Relaxed structures: In0.9375Ga0.0625As/In0.3125Al0.125Ga0.5625Sb on In0.875Al0.125As(001)

Each layer is strained to the substrate's lattice, and an alloy is one quasirandom cell.

Bulk In0.3125Al0.125Ga0.5625Sb, strained in its (001) plane (2 Al, 9 Ga, 5 In and 16 Sb atoms), relaxed in r2SCAN+rVV10:
32
Lattice="8.5334 0 0 0 8.5334 0 0 0 12.9015" pbc="T T T"
Ga 4.293 4.281 0.734
Ga 8.506 4.286 0.721
Ga 4.3 8.516 0.743
In 8.508 8.522 0.737
Sb 2.117 4.268 2.21
Sb 2.224 0.006 2.331
Sb 6.416 4.346 2.314
Sb 6.319 8.443 2.434
In 2.12 2.18 4.027
In 6.411 2.169 4.036
In 2.12 6.359 4.02
Ga 6.405 6.352 4.026
Sb 4.35 6.299 5.65
Sb 8.444 6.392 5.716
Sb 0.001 2.136 5.822
Sb 4.262 2.236 5.754
Ga 4.282 4.298 7.324
Ga 8.517 4.292 7.328
In 4.28 8.505 7.327
Al 8.516 8.504 7.339
Sb 2.149 4.291 8.864
Sb 6.384 4.271 8.892
Sb 2.055 8.513 8.983
Sb 6.474 8.53 9.009
Al 2.147 2.169 10.486
Ga 6.389 2.17 10.485
Ga 2.146 6.364 10.487
Ga 6.388 6.364 10.485
Sb 8.514 2.233 12.011
Sb 8.53 6.308 11.985
Sb 4.293 2.134 12.086
Sb 4.272 6.396 12.059

A superlattice of the two layers (2 Al, 24 As, 14 Ga, 32 In and 24 Sb atoms), relaxed in r2SCAN:
96
Lattice="8.5334 0 0 0 8.5334 0 0 0 37.6173" pbc="T T T"
In 4.278 4.294 0.831
In 8.521 4.294 0.768
In 4.276 8.504 0.777
In 8.521 8.503 0.77
As 2.117 4.277 2.317
As 6.417 4.269 2.334
As 2.13 8.519 2.3
As 6.401 8.529 2.316
In 6.404 2.128 3.848
In 2.129 6.403 3.849
In 6.403 6.404 3.849
In 2.129 2.127 3.852
As 4.279 2.132 5.386
As 8.521 2.13 5.392
As 4.268 6.399 5.362
As 8.532 6.402 5.366
In 4.29 4.282 6.906
In 8.511 4.283 6.905
In 4.291 8.516 6.905
In 8.511 8.516 6.906
As 2.132 0.001 8.386
As 2.133 4.264 8.39
As 6.402 4.363 8.482
As 6.404 8.436 8.478
In 2.129 2.13 9.904
In 6.407 2.13 9.906
In 2.13 6.402 9.901
Ga 6.406 6.403 9.901
As 4.366 6.411 11.313
As 8.436 6.402 11.335
As 0.002 2.13 11.43
As 4.267 2.122 11.406
In 4.285 4.29 12.863
In 8.518 4.29 12.913
In 4.286 8.509 12.906
In 8.517 8.509 12.922
As 2.16 4.28 14.397
As 6.375 4.269 14.423
As 2.142 8.521 14.435
As 6.394 8.531 14.462
In 6.373 2.15 15.957
In 2.166 2.15 15.954
In 2.166 6.384 15.957
In 6.371 6.383 15.96
As 8.525 2.224 17.446
As 0 6.313 17.43
As 4.271 6.4 17.547
As 4.284 2.129 17.561
Ga 8.513 4.28 18.813
Ga 4.286 4.276 18.885
Ga 4.292 8.519 18.895
In 8.514 8.525 18.868
Sb 2.103 4.268 20.332
Sb 6.431 4.337 20.424
Sb 2.22 0.007 20.468
Sb 6.323 8.444 20.559
In 2.113 2.186 22.142
In 6.414 2.17 22.147
Ga 6.408 6.345 22.128
In 2.113 6.354 22.135
Sb 4.352 6.296 23.745
Sb 8.439 6.39 23.819
Sb 8.532 2.134 23.929
Sb 4.262 2.24 23.852
Ga 4.284 4.301 25.417
Ga 8.517 4.292 25.421
In 4.278 8.504 25.412
Al 8.514 8.502 25.432
Sb 2.148 4.292 26.944
Sb 6.387 4.272 26.973
Sb 2.052 8.511 27.064
Sb 6.474 8.531 27.09
Al 2.14 2.171 28.553
Ga 6.394 2.173 28.557
Ga 2.14 6.362 28.56
Ga 6.394 6.364 28.558
Sb 4.289 2.139 30.132
Sb 8.515 2.246 30.081
Sb 8.53 6.302 30.059
Sb 4.272 6.395 30.107
Ga 4.29 4.282 31.674
Ga 8.503 4.289 31.708
Ga 4.302 8.518 31.669
In 8.51 8.528 31.687
Sb 2.137 4.273 33.17
Sb 2.237 0.007 33.253
Sb 6.387 4.346 33.273
Sb 6.308 8.448 33.355
In 2.156 2.166 34.959
In 6.376 2.154 34.975
In 2.15 6.38 34.959
Ga 6.369 6.374 34.957
Sb 4.35 6.371 36.621
Sb 8.438 6.399 36.569
Sb 0.006 2.131 36.676
Sb 4.259 2.159 36.726
